Relaxed structures from a DFT study of interstitial Se inside the layer in free-standing monolayer 2H-MoSe2

They can include metastable forms and reference structures, such as a clean host or a free molecule. Learned potentials proposed many of the starting structures, and made any amorphous part.

A slab (Mo36Se73, charge -2, net moment 2 μB), relaxed in r2SCAN+rVV10:
109
Lattice="19.822 0 0 -9.911 17.1663 0 0 0 19" pbc="T T F"
Se 16.225 2.624 7.435
Se 8.735 15.599 7.433
Se 0.216 2.032 7.633
Se -1.644 5.067 7.718
Se -7.995 16.069 7.717
Se 3.419 1.911 7.86
Se 1.713 4.866 7.86
Se 14.753 4.961 7.941
Se 0.018 7.738 7.943
Se 10.022 13.155 7.94
Se -4.851 16.172 7.943
Se 6.656 1.909 8
Se 9.897 1.908 8.044
Se 13.127 1.865 8.01
Se 4.998 4.792 7.992
Se -3.334 7.747 7.968
Se 3.33 7.67 8
Se -4.943 10.497 8.037
Se -1.648 10.53 8.01
Se 1.647 10.511 8.018
Se 4.949 10.477 8.044
Se -6.519 13.265 7.968
Se -3.267 13.333 8.01
Se -0.007 13.347 8.036
Se 3.257 13.32 8.046
Se 6.528 13.296 8.009
Se -1.636 16.197 8.018
Se 1.601 16.187 8.046
Se 4.847 16.15 8.011
Se 17.699 0.679 8.111
Se 8.272 4.779 8.059
Se 11.538 4.789 8.069
Se 6.623 7.634 8.059
Se 9.911 7.629 8.092
Se 13.187 7.681 8.052
Se 11.595 10.439 8.052
Se 8.265 10.457 8.068
Mo -1.706 3.104 9.191
Mo -9.726 16.996 9.19
Mo 1.719 2.899 9.423
Mo 14.793 2.997 9.504
Mo -3.293 5.803 9.543
Mo 0.004 5.774 9.507
Mo 8.341 14.173 9.503
Mo -8.183 14.273 9.543
Mo -6.56 17.143 9.507
Mo 4.969 2.854 9.612
Mo 3.305 5.736 9.612
Mo -1.65 8.615 9.639
Mo -4.926 14.29 9.639
Mo 8.255 2.862 9.7
Mo 11.543 2.858 9.696
Mo 6.605 5.72 9.698
Mo 9.901 5.722 9.737
Mo 13.187 5.801 9.711
Mo -4.958 8.611 9.698
Mo 1.654 8.598 9.653
Mo 4.955 8.578 9.7
Mo 8.254 8.573 9.737
Mo 11.571 8.587 9.745
Mo -6.584 11.427 9.697
Mo -0.006 11.442 9.69
Mo 3.281 11.415 9.698
Mo 6.595 11.428 9.695
Mo 9.967 11.38 9.71
Mo -3.29 11.451 9.69
Mo -1.656 14.299 9.69
Mo 1.614 14.283 9.711
Mo 4.877 14.28 9.71
Mo 3.242 17.109 9.71
Mo -3.289 17.16 9.653
Mo -0.036 17.16 9.698
Mo 6.25 16.962 9.844
Se -0.111 1.842 10.808
Se 16.561 2.001 10.978
Se 8.361 16.203 10.975
Se -1.635 4.725 11.103
Se -8.288 16.248 11.103
Se 3.233 1.892 11.17
Se 1.604 4.714 11.17
Se 14.903 4.802 11.247
Se 9.959 13.366 11.246
Se 6.571 1.899 11.316
Se 13.277 1.933 11.277
Se 4.912 4.742 11.296
Se -3.273 7.616 11.293
Se -0.006 7.589 11.258
Se 3.279 7.601 11.316
Se -1.649 10.476 11.339
Se 1.633 10.462 11.346
Se -6.604 13.384 11.293
Se -3.314 13.36 11.339
Se 6.662 13.392 11.276
Se -4.993 16.227 11.258
Se -1.686 16.209 11.347
Se 9.903 1.904 11.36
Se 8.235 4.757 11.373
Se 11.572 4.761 11.371
Se 6.586 7.614 11.373
Se 9.907 7.627 11.4
Se 13.236 7.655 11.395
Se -4.932 10.503 11.362
Se 4.949 10.484 11.36
Se 8.258 10.501 11.37
Se 11.597 10.495 11.395
Se -0.027 13.335 11.363
Se 3.26 13.299 11.365
Se 1.585 16.2 11.366
Se 4.731 16.082 11.567

A slab (Mo36Se73, charge -2), relaxed in HSE06:
109
Lattice="19.6876 0 0 -9.8438 17.05 0 0 0 19" pbc="T T F"
Se -7.754 15.843 7.472
Se 6.564 1.901 7.847
Se 1.657 4.901 7.774
Se -1.645 4.962 7.772
Se -3.291 7.633 7.841
Se 3.28 7.627 7.84
Se 0.009 7.662 7.85
Se -4.899 10.397 7.843
Se -1.634 10.431 7.84
Se 1.616 10.433 7.833
Se 4.878 10.395 7.841
Se 11.48 10.414 7.847
Se -6.44 13.169 7.849
Se -3.213 13.221 7.829
Se -0.007 13.249 7.84
Se 3.212 13.21 7.85
Se 6.427 13.164 7.774
Se -4.781 16.042 7.849
Se 4.723 15.993 7.773
Se -1.61 16.093 7.843
Se 1.587 16.083 7.841
Se 3.238 1.834 7.925
Se 16.559 1.805 7.936
Se 9.854 1.9 7.857
Se 13.16 1.877 7.866
Se 0.047 2.147 7.88
Se 4.895 4.738 7.872
Se 8.198 4.739 7.858
Se 11.495 4.73 7.857
Se 14.798 4.714 7.866
Se 6.559 7.58 7.854
Se 9.838 7.581 7.858
Se 13.125 7.565 7.857
Se 8.187 10.442 7.872
Se 9.875 13.328 7.925
Se 8.008 15.935 7.881
Mo 18.433 0.724 9.502
Mo 4.925 2.814 9.502
Mo 8.209 2.843 9.502
Mo 11.506 2.833 9.503
Mo 14.821 2.809 9.503
Mo 1.711 3.143 9.502
Mo -1.59 3.237 9.503
Mo 6.555 5.689 9.503
Mo 9.848 5.68 9.503
Mo 13.143 5.669 9.503
Mo -3.274 5.773 9.503
Mo 0.014 5.795 9.503
Mo 3.243 5.77 9.502
Mo -4.921 8.531 9.503
Mo 4.91 8.531 9.503
Mo 8.194 8.528 9.503
Mo 11.486 8.519 9.503
Mo -1.646 8.57 9.503
Mo 1.646 8.581 9.503
Mo -6.525 11.307 9.502
Mo 3.235 11.333 9.503
Mo -3.256 11.355 9.503
Mo -0.007 11.37 9.503
Mo 6.467 11.356 9.503
Mo 9.869 11.377 9.502
Mo 7.978 13.995 9.502
Mo -4.804 14.14 9.502
Mo 4.831 14.14 9.503
Mo -7.991 14.206 9.501
Mo -1.619 14.192 9.503
Mo 1.598 14.19 9.503
Se -8.945 16.53 9.501
Mo 6.246 16.807 9.503
Mo -6.456 16.867 9.501
Mo -3.211 17.047 9.502
Mo -0.005 17.045 9.503
Mo 3.207 16.999 9.503
Se 3.238 1.833 11.077
Se 16.56 1.806 11.069
Se 9.854 1.9 11.149
Se 13.16 1.877 11.14
Se 0.047 2.146 11.123
Se 4.894 4.737 11.133
Se 8.197 4.739 11.147
Se 11.495 4.73 11.148
Se 14.798 4.714 11.14
Se 9.838 7.581 11.147
Se 13.125 7.565 11.149
Se 8.188 10.442 11.133
Se 9.875 13.329 11.078
Se 8.009 15.935 11.124
Se 6.564 1.901 11.157
Se 1.657 4.9 11.231
Se -1.645 4.962 11.233
Se -3.291 7.633 11.165
Se 3.28 7.627 11.166
Se 6.559 7.579 11.152
Se 0.009 7.662 11.156
Se -4.899 10.398 11.162
Se -1.634 10.431 11.166
Se 1.616 10.433 11.174
Se 4.878 10.395 11.166
Se 11.48 10.415 11.158
Se -6.44 13.17 11.154
Se -3.214 13.222 11.176
Se -0.007 13.249 11.166
Se 3.212 13.211 11.157
Se 6.428 13.164 11.231
Se -4.782 16.042 11.154
Se 4.723 15.993 11.233
Se -1.611 16.093 11.162
Se 1.587 16.083 11.165
Se -7.756 15.844 11.528

A slab (Mo36Se73), relaxed in r2SCAN+rVV10:
109
Lattice="19.822 0 0 -9.911 17.1663 0 0 0 19" pbc="T T F"
Se 8.26 16.214 6.766
Se 0.007 1.908 8.903
Se 3.304 1.907 8.908
Se 6.608 1.908 8.903
Se 9.911 1.908 8.903
Se 13.214 1.908 8.906
Se 16.512 1.909 8.901
Se -1.651 4.762 8.904
Se 1.654 4.769 8.902
Se 4.957 4.768 8.903
Se 8.26 4.768 8.903
Se 11.562 4.768 8.902
Se 14.865 4.77 8.9
Se -3.303 7.629 8.899
Se 0.001 7.628 8.899
Se 3.305 7.629 8.901
Se 6.609 7.629 8.903
Se 9.911 7.629 8.903
Se 13.214 7.629 8.901
Se -4.956 10.491 8.899
Se -1.652 10.49 8.899
Se 1.653 10.49 8.899
Se 4.956 10.488 8.901
Se 8.26 10.49 8.907
Se 11.564 10.488 8.902
Se 6.61 13.345 8.901
Se 9.91 13.345 8.902
Se -6.612 13.355 8.905
Se -3.304 13.352 8.899
Se 0 13.352 8.899
Se 3.309 13.354 8.903
Se -8.254 16.218 8.903
Se -4.953 16.214 8.902
Se -1.652 16.213 8.901
Se 1.65 16.213 8.901
Se 4.951 16.218 8.901
Se 8.26 16.213 8.996
Mo 0.043 0.025 10.577
Mo 6.609 0 10.56
Mo 9.911 0 10.559
Mo 16.475 0.025 10.575
Mo 1.649 2.866 10.564
Mo 4.958 2.862 10.561
Mo 8.26 2.861 10.56
Mo 11.561 2.862 10.561
Mo 14.87 2.867 10.562
Mo 18.17 2.853 10.563
Mo -3.305 5.723 10.557
Mo 0.003 5.722 10.558
Mo 3.305 5.722 10.559
Mo 6.608 5.722 10.56
Mo 9.912 5.722 10.56
Mo 13.214 5.722 10.559
Mo -4.954 8.584 10.557
Mo -1.651 8.582 10.556
Mo 1.652 8.583 10.557
Mo 4.956 8.582 10.559
Mo 8.26 8.581 10.561
Mo 11.563 8.582 10.56
Mo -6.607 11.442 10.558
Mo -3.304 11.444 10.556
Mo 0.001 11.444 10.555
Mo 3.304 11.442 10.557
Mo 6.601 11.444 10.562
Mo 9.918 11.444 10.563
Mo -4.954 14.307 10.558
Mo -1.652 14.304 10.557
Mo 1.65 14.306 10.557
Mo 4.962 14.309 10.562
Mo 8.26 14.256 10.575
Mo 11.556 14.309 10.564
Mo -6.603 17.161 10.563
Mo 3.3 17.161 10.562
Se 0.005 1.923 12.234
Se 3.305 1.908 12.217
Se 6.609 1.907 12.218
Se 9.911 1.907 12.218
Se 13.214 1.907 12.216
Se 16.513 1.923 12.232
Se -1.652 4.769 12.213
Se 1.653 4.774 12.218
Se 4.956 4.769 12.218
Se 8.26 4.768 12.217
Se 11.563 4.769 12.218
Se 14.866 4.774 12.217
Se -3.302 7.63 12.214
Se 0 7.63 12.214
Se 3.303 7.63 12.215
Se 6.607 7.629 12.218
Se 9.912 7.629 12.218
Se 13.216 7.63 12.215
Se -4.954 10.491 12.214
Se -1.651 10.49 12.212
Se 1.651 10.491 12.214
Se 4.952 10.487 12.217
Se 8.259 10.49 12.217
Se 11.568 10.487 12.218
Se 6.596 13.34 12.232
Se 9.922 13.34 12.233
Se -6.606 13.351 12.214
Se -3.303 13.35 12.214
Se 0 13.35 12.214
Se 3.304 13.351 12.212
Se -8.243 16.209 12.234
Se -4.95 16.211 12.218
Se -1.651 16.211 12.215
Se 1.647 16.21 12.217
Se 4.94 16.208 12.232
Se 8.258 16.212 12.192

A slab (Mo36Se73), relaxed in HSE06:
109
Lattice="19.6876 0 0 -9.8438 17.05 0 0 0 19" pbc="T T F"
Se 8.205 16.103 6.768
Se 0.008 1.898 8.915
Se 3.282 1.895 8.923
Se 6.563 1.895 8.919
Se 9.844 1.896 8.919
Se 13.124 1.895 8.921
Se 16.4 1.898 8.913
Se -1.64 4.731 8.919
Se 1.643 4.737 8.917
Se 4.923 4.736 8.919
Se 8.204 4.736 8.92
Se 11.484 4.736 8.918
Se 14.764 4.739 8.915
Se -3.281 7.577 8.914
Se 0.001 7.577 8.914
Se 3.283 7.577 8.917
Se 6.564 7.577 8.919
Se 9.843 7.577 8.919
Se 13.125 7.578 8.917
Se -4.922 10.42 8.915
Se -1.64 10.419 8.914
Se 1.641 10.419 8.914
Se 4.922 10.416 8.915
Se 8.205 10.418 8.922
Se 11.486 10.417 8.917
Se -6.567 13.264 8.92
Se -3.282 13.262 8.914
Se 0 13.261 8.914
Se 3.285 13.263 8.917
Se 6.564 13.253 8.913
Se 9.844 13.253 8.915
Se -8.196 16.107 8.916
Se -4.919 16.104 8.917
Se -1.641 16.104 8.917
Se 1.638 16.103 8.915
Se 4.915 16.108 8.913
Se 8.204 16.102 9.002
Mo 0.04 0.023 10.578
Mo 6.564 0.001 10.568
Mo 9.843 0 10.568
Mo 16.366 0.023 10.577
Mo 1.638 2.847 10.571
Mo 4.924 2.843 10.57
Mo 8.204 2.841 10.57
Mo 11.483 2.843 10.569
Mo 14.769 2.848 10.569
Mo 18.047 2.833 10.569
Mo -3.283 5.684 10.565
Mo 0.003 5.684 10.566
Mo 3.283 5.684 10.568
Mo 6.563 5.684 10.57
Mo 9.845 5.684 10.57
Mo 13.125 5.684 10.567
Mo -4.921 8.525 10.565
Mo -1.64 8.524 10.564
Mo 1.64 8.525 10.565
Mo 4.923 8.524 10.568
Mo 8.204 8.523 10.57
Mo 11.485 8.524 10.568
Mo -6.562 11.365 10.566
Mo -3.281 11.367 10.564
Mo 0.001 11.367 10.564
Mo 3.282 11.364 10.565
Mo 6.556 11.366 10.569
Mo 9.851 11.366 10.571
Mo -4.92 14.21 10.567
Mo -1.64 14.207 10.565
Mo 1.639 14.209 10.565
Mo 4.929 14.212 10.567
Mo 8.204 14.162 10.578
Mo 11.478 14.213 10.57
Mo -6.559 17.044 10.571
Mo 3.278 17.044 10.569
Se 0.004 1.908 12.231
Se 3.282 1.895 12.218
Se 6.564 1.894 12.22
Se 9.844 1.894 12.219
Se 13.126 1.894 12.216
Se 16.401 1.908 12.229
Se -1.64 4.735 12.213
Se 1.642 4.741 12.22
Se 4.922 4.737 12.22
Se 8.204 4.736 12.219
Se 11.485 4.737 12.219
Se 14.766 4.741 12.218
Se -3.28 7.578 12.215
Se 0 7.578 12.215
Se 3.28 7.579 12.217
Se 6.562 7.578 12.22
Se 9.845 7.577 12.22
Se 13.127 7.578 12.217
Se -4.92 10.419 12.215
Se -1.64 10.419 12.213
Se 1.64 10.42 12.215
Se 4.918 10.417 12.218
Se 8.203 10.42 12.218
Se 11.489 10.416 12.22
Se -6.562 13.261 12.214
Se -3.28 13.26 12.215
Se 0 13.26 12.215
Se 3.282 13.261 12.212
Se 6.553 13.251 12.229
Se 9.853 13.25 12.231
Se -8.189 16.1 12.232
Se -4.916 16.101 12.22
Se -1.64 16.101 12.217
Se 1.637 16.1 12.218
Se 4.908 16.099 12.229
Se 8.202 16.103 12.19

A slab (Mo36Se73, charge -2, net moment 2 μB), relaxed in HSE06:
109
Lattice="19.6876 0 0 -9.8438 17.05 0 0 0 19" pbc="T T F"
Se 16.114 2.607 7.443
Se 8.675 15.492 7.441
Se 0.217 2.021 7.643
Se -1.639 5.046 7.718
Se -7.934 15.949 7.718
Se 3.398 1.898 7.863
Se 1.703 4.836 7.863
Se 0.017 7.691 7.947
Se -4.816 16.061 7.947
Se 6.612 1.896 8.005
Se 13.034 1.855 8.016
Se 4.964 4.76 7.998
Se 14.646 4.931 7.952
Se 3.308 7.62 8.005
Se -3.315 7.7 7.974
Se -4.911 10.425 8.045
Se 1.635 10.441 8.023
Se -1.639 10.46 8.016
Se 9.953 13.06 7.952
Se -6.474 13.171 7.974
Se -3.245 13.242 8.016
Se 3.233 13.227 8.049
Se 6.483 13.201 8.015
Se -0.008 13.256 8.04
Se 4.811 16.039 8.018
Se -1.625 16.087 8.023
Se 1.587 16.078 8.049
Se 17.604 0.691 8.147
Se 9.828 1.896 8.051
Se 8.215 4.747 8.067
Se 11.457 4.758 8.078
Se 6.578 7.582 8.066
Se 9.844 7.577 8.103
Se 13.095 7.63 8.063
Se 4.916 10.405 8.05
Se 8.209 10.384 8.078
Se 11.515 10.367 8.063
Mo -1.691 3.095 9.184
Mo -9.649 16.879 9.184
Mo 1.71 2.882 9.421
Mo 14.689 2.979 9.503
Mo 0.003 5.739 9.501
Mo -3.274 5.77 9.542
Mo 8.283 14.074 9.502
Mo -8.125 14.171 9.542
Mo -6.513 17.025 9.501
Mo 4.936 2.833 9.609
Mo 3.281 5.699 9.609
Mo 1.643 8.54 9.65
Mo -1.64 8.559 9.637
Mo -4.892 14.191 9.637
Mo 8.197 2.842 9.7
Mo 11.462 2.838 9.697
Mo 6.559 5.681 9.698
Mo 9.832 5.683 9.74
Mo 13.095 5.763 9.713
Mo 4.92 8.519 9.699
Mo 8.197 8.514 9.739
Mo 11.492 8.529 9.749
Mo -4.925 8.554 9.699
Mo -6.539 11.349 9.699
Mo 3.258 11.337 9.696
Mo 6.548 11.349 9.696
Mo 9.897 11.301 9.713
Mo -3.269 11.374 9.689
Mo -0.007 11.366 9.688
Mo -1.645 14.202 9.688
Mo 1.601 14.185 9.708
Mo 4.841 14.176 9.707
Mo -3.267 17.044 9.65
Mo -0.038 17.044 9.696
Mo 3.213 16.995 9.707
Mo 6.204 16.845 9.845
Se -0.113 1.829 10.791
Se 16.456 1.999 10.966
Se 8.317 16.094 10.965
Se -1.624 4.695 11.091
Se -8.231 16.138 11.091
Se 3.21 1.877 11.159
Se 1.591 4.683 11.159
Se 14.803 4.77 11.238
Se -0.006 7.537 11.247
Se 9.892 13.277 11.238
Se -4.96 16.117 11.247
Se 6.524 1.886 11.307
Se 13.188 1.921 11.267
Se 4.875 4.709 11.286
Se 3.255 7.549 11.307
Se -3.251 7.566 11.286
Se -1.638 10.406 11.331
Se 1.621 10.391 11.337
Se -6.558 13.294 11.286
Se -3.292 13.27 11.331
Se 6.617 13.302 11.266
Se -1.676 16.099 11.337
Se 9.833 1.89 11.353
Se 8.177 4.723 11.366
Se 11.491 4.727 11.366
Se 6.539 7.561 11.366
Se 9.838 7.574 11.396
Se 13.147 7.604 11.391
Se -4.898 10.433 11.357
Se 4.913 10.412 11.352
Se 8.198 10.429 11.365
Se 11.518 10.425 11.391
Se -0.027 13.245 11.354
Se 3.236 13.207 11.356
Se 1.571 16.089 11.356
Se 4.689 15.968 11.559

A slab (Mo36Se73, charge -1, net moment 3 μB), relaxed in HSE06:
109
Lattice="19.6876 0 0 -9.8438 17.05 0 0 0 19" pbc="T T F"
Se 17.398 0.531 6.586
Se -8.151 16.091 9.047
Se 4.869 16.078 9.045
Se 0.026 1.914 9.077
Se 3.3 1.893 9.086
Se 6.571 1.895 9.086
Se 9.844 1.893 9.084
Se 13.116 1.885 9.081
Se 16.421 1.892 9.084
Se 1.652 4.742 9.085
Se 4.929 4.74 9.087
Se 8.207 4.74 9.086
Se 11.487 4.737 9.082
Se 14.768 4.739 9.076
Se -1.631 4.755 9.067
Se -3.277 7.583 9.077
Se 0.007 7.585 9.08
Se 3.288 7.583 9.085
Se 6.567 7.584 9.085
Se 9.846 7.583 9.082
Se 13.127 7.582 9.079
Se -4.916 10.42 9.077
Se -1.636 10.42 9.08
Se 1.642 10.42 9.082
Se 4.924 10.425 9.083
Se 8.205 10.43 9.084
Se 11.488 10.425 9.078
Se -6.551 13.259 9.08
Se -3.273 13.257 9.08
Se -0.001 13.256 9.082
Se 3.274 13.255 9.085
Se 6.56 13.273 9.08
Se 9.848 13.274 9.076
Se -4.899 16.099 9.079
Se -1.637 16.098 9.082
Se 1.625 16.095 9.082
Se 8.203 16.161 9.117
Mo 0.116 0.007 10.719
Mo 1.665 2.848 10.734
Mo 4.935 2.844 10.735
Mo 8.209 2.844 10.734
Mo 11.483 2.841 10.731
Mo 14.755 2.845 10.722
Mo -1.617 2.876 10.719
Mo -3.272 5.689 10.723
Mo 0.001 5.695 10.729
Mo 3.29 5.691 10.735
Mo 6.569 5.689 10.735
Mo 9.849 5.689 10.732
Mo 13.128 5.689 10.727
Mo -4.918 8.529 10.727
Mo -1.636 8.529 10.729
Mo 1.645 8.53 10.733
Mo 4.928 8.532 10.734
Mo 8.208 8.533 10.732
Mo 11.488 8.531 10.729
Mo -6.554 11.365 10.728
Mo -3.277 11.365 10.73
Mo 0.001 11.365 10.733
Mo 3.279 11.363 10.734
Mo 6.561 11.377 10.731
Mo 9.851 11.378 10.727
Mo -8.189 14.215 10.724
Mo -4.908 14.205 10.73
Mo -1.638 14.204 10.733
Mo 1.631 14.203 10.734
Mo 4.908 14.213 10.732
Mo 8.205 14.209 10.723
Mo -6.535 17.036 10.729
Mo -3.268 17.046 10.734
Mo -0.006 17.046 10.734
Mo 3.263 17.031 10.732
Mo 6.441 17.029 10.722
Se 8.207 16.151 12.326
Se 0.012 1.905 12.372
Se 3.297 1.889 12.38
Se 6.572 1.894 12.384
Se 9.848 1.894 12.382
Se 13.126 1.89 12.375
Se 16.414 1.899 12.355
Se -1.636 4.748 12.379
Se 1.646 4.742 12.38
Se 4.929 4.74 12.384
Se 8.21 4.741 12.382
Se 11.492 4.738 12.378
Se 14.77 4.734 12.371
Se -3.278 7.579 12.375
Se 0.003 7.582 12.38
Se 3.287 7.584 12.383
Se 6.569 7.586 12.383
Se 9.849 7.585 12.38
Se 13.129 7.581 12.376
Se -4.918 10.419 12.379
Se -1.639 10.418 12.381
Se 1.641 10.419 12.385
Se 4.927 10.427 12.383
Se 8.209 10.433 12.376
Se 11.488 10.427 12.377
Se -6.555 13.259 12.374
Se -3.276 13.256 12.382
Se -0.002 13.256 12.385
Se 3.276 13.256 12.382
Se 6.568 13.278 12.376
Se 9.845 13.279 12.373
Se -8.16 16.091 12.401
Se -4.903 16.097 12.383
Se -1.638 16.097 12.386
Se 1.627 16.096 12.385
Se 4.877 16.083 12.414

A slab (Mo36Se73, charge +2), relaxed in rev-vdW-DF2:
109
Lattice="19.8217 0 0 -9.9108 17.1661 0 0 0 19" pbc="T T F"
Se -7.871 15.988 7.453
Se -1.666 4.987 7.731
Se 4.757 16.115 7.731
Se 6.622 1.913 7.812
Se 9.915 1.915 7.824
Se 13.227 1.904 7.829
Se -0.002 2.132 7.807
Se 4.967 4.763 7.833
Se 8.268 4.769 7.822
Se 11.568 4.765 7.826
Se 14.876 4.758 7.829
Se 1.66 4.87 7.803
Se 3.322 7.647 7.821
Se 6.621 7.622 7.819
Se 9.914 7.621 7.822
Se 13.209 7.621 7.824
Se -3.324 7.681 7.819
Se 0.013 7.703 7.817
Se -4.943 10.48 7.817
Se -1.648 10.502 7.816
Se 1.646 10.493 7.813
Se 4.949 10.465 7.821
Se 8.27 10.483 7.833
Se 11.565 10.475 7.812
Se -6.53 13.282 7.83
Se -3.262 13.327 7.804
Se -0.009 13.342 7.816
Se 3.245 13.302 7.817
Se 6.522 13.293 7.803
Se 8.059 16.101 7.807
Se -4.858 16.18 7.83
Se -1.638 16.206 7.817
Se 1.596 16.203 7.819
Se 16.628 1.843 7.911
Se 3.276 1.904 7.864
Se 9.9 13.378 7.865
Mo 6.655 0.017 9.499
Mo 9.893 0.003 9.499
Mo 18.508 0.757 9.5
Mo 4.977 2.841 9.499
Mo 8.263 2.865 9.499
Mo 11.572 2.856 9.499
Mo 14.882 2.851 9.5
Mo 1.685 3.017 9.499
Mo -1.609 3.278 9.5
Mo 3.314 5.749 9.499
Mo 6.62 5.723 9.499
Mo 9.918 5.718 9.499
Mo 13.223 5.716 9.499
Mo -3.313 5.785 9.499
Mo -0.003 5.815 9.499
Mo -1.656 8.615 9.499
Mo 1.668 8.611 9.499
Mo 4.972 8.573 9.499
Mo 8.265 8.572 9.499
Mo 11.561 8.578 9.499
Mo 14.855 8.595 9.499
Mo -3.293 11.443 9.499
Mo -0.001 11.444 9.499
Mo 3.287 11.415 9.499
Mo 6.588 11.421 9.499
Mo 9.939 11.436 9.5
Mo 13.224 11.393 9.499
Mo 8.138 14.198 9.5
Mo -8.127 14.313 9.5
Mo -4.88 14.262 9.499
Mo -1.646 14.296 9.499
Mo 1.621 14.292 9.499
Mo 4.872 14.26 9.5
Se -9.045 16.664 9.501
Mo 6.265 16.92 9.5
Mo -6.55 17.048 9.5
Mo 3.242 17.142 9.499
Se 16.628 1.843 11.089
Se 3.277 1.904 11.134
Se 9.9 13.377 11.134
Se 6.622 1.913 11.186
Se 9.915 1.915 11.174
Se 13.227 1.904 11.17
Se -0.002 2.133 11.193
Se 4.968 4.763 11.165
Se 8.268 4.769 11.176
Se 11.568 4.765 11.173
Se 14.875 4.758 11.17
Se 1.66 4.871 11.195
Se 3.322 7.647 11.178
Se 6.621 7.621 11.179
Se 9.914 7.621 11.176
Se 13.209 7.622 11.174
Se -3.324 7.681 11.179
Se 0.013 7.703 11.181
Se -4.943 10.48 11.182
Se -1.648 10.502 11.182
Se 1.646 10.493 11.185
Se 4.949 10.465 11.178
Se 8.27 10.483 11.165
Se 11.565 10.475 11.187
Se -6.529 13.282 11.169
Se -3.262 13.327 11.194
Se -0.009 13.342 11.182
Se 3.245 13.302 11.181
Se 6.521 13.292 11.196
Se 8.059 16.101 11.193
Se -4.857 16.18 11.168
Se -1.638 16.206 11.181
Se 1.595 16.203 11.179
Se -1.666 4.988 11.268
Se 4.756 16.115 11.268
Se -7.87 15.988 11.547

A slab (Mo36Se73, charge +1, net moment 1 μB), relaxed in rev-vdW-DF2:
109
Lattice="19.8217 0 0 -9.9108 17.1661 0 0 0 19" pbc="T T F"
Se -7.863 15.984 7.438
Se -1.663 4.996 7.738
Se 4.753 16.109 7.738
Se 6.619 1.912 7.819
Se 9.916 1.913 7.827
Se 13.231 1.901 7.832
Se -0.002 2.139 7.812
Se 4.961 4.763 7.835
Se 8.267 4.769 7.826
Se 11.57 4.764 7.83
Se 14.88 4.757 7.832
Se 1.661 4.872 7.805
Se 6.619 7.623 7.824
Se 9.914 7.623 7.826
Se 13.212 7.622 7.827
Se -3.32 7.685 7.821
Se 0.015 7.709 7.818
Se 3.319 7.65 7.822
Se -4.941 10.48 7.817
Se -1.647 10.504 7.818
Se 1.644 10.495 7.814
Se 4.945 10.466 7.822
Se 8.267 10.488 7.835
Se 11.564 10.477 7.819
Se -6.524 13.281 7.831
Se -3.258 13.325 7.806
Se -0.009 13.341 7.818
Se 3.242 13.299 7.818
Se 6.522 13.291 7.805
Se 8.058 16.098 7.812
Se -4.853 16.176 7.831
Se -1.636 16.204 7.817
Se 1.595 16.199 7.821
Se 16.632 1.842 7.914
Se 3.279 1.89 7.865
Se 9.913 13.381 7.865
Mo 6.66 0.009 9.5
Mo 9.894 0 9.501
Mo 18.51 0.757 9.5
Mo 4.972 2.844 9.5
Mo 14.888 2.849 9.5
Mo 8.265 2.864 9.5
Mo 11.574 2.854 9.501
Mo 1.686 3.019 9.5
Mo -1.607 3.276 9.5
Mo 6.617 5.721 9.5
Mo 9.917 5.718 9.501
Mo 13.226 5.715 9.501
Mo -3.311 5.794 9.501
Mo -0.003 5.829 9.5
Mo 3.312 5.757 9.5
Mo -4.964 8.598 9.501
Mo -1.653 8.62 9.501
Mo 1.667 8.615 9.501
Mo 4.968 8.576 9.501
Mo 8.265 8.575 9.501
Mo 11.563 8.576 9.501
Mo -3.291 11.441 9.5
Mo -0.001 11.445 9.501
Mo 3.284 11.415 9.501
Mo 6.581 11.42 9.501
Mo 9.934 11.438 9.5
Mo 13.233 11.394 9.5
Mo 8.14 14.197 9.5
Mo -8.12 14.315 9.5
Mo -4.875 14.259 9.5
Mo -1.643 14.295 9.5
Mo 1.62 14.287 9.501
Mo 4.862 14.254 9.501
Se -9.043 16.665 9.498
Mo 6.27 16.919 9.5
Mo -6.546 17.041 9.5
Mo 3.238 17.136 9.501
Se 16.632 1.842 11.087
Se 3.279 1.89 11.135
Se 9.913 13.381 11.136
Se 6.619 1.912 11.182
Se 9.916 1.913 11.174
Se 13.231 1.901 11.169
Se -0.001 2.138 11.188
Se 4.961 4.763 11.165
Se 8.266 4.769 11.175
Se 11.57 4.764 11.172
Se 14.88 4.757 11.169
Se 1.661 4.872 11.196
Se 3.32 7.65 11.179
Se 6.619 7.623 11.177
Se 9.914 7.623 11.176
Se 13.212 7.622 11.174
Se -3.32 7.685 11.18
Se 0.015 7.709 11.184
Se -4.941 10.481 11.184
Se -1.648 10.504 11.183
Se 1.644 10.495 11.187
Se 4.946 10.466 11.179
Se 8.267 10.488 11.165
Se 11.564 10.478 11.182
Se -6.525 13.281 11.169
Se -3.259 13.325 11.195
Se -0.009 13.341 11.184
Se 3.242 13.299 11.184
Se 6.522 13.291 11.196
Se 8.058 16.098 11.189
Se -4.853 16.176 11.169
Se -1.636 16.205 11.184
Se 1.595 16.199 11.18
Se -1.663 4.995 11.263
Se 4.753 16.109 11.263
Se -7.863 15.983 11.562
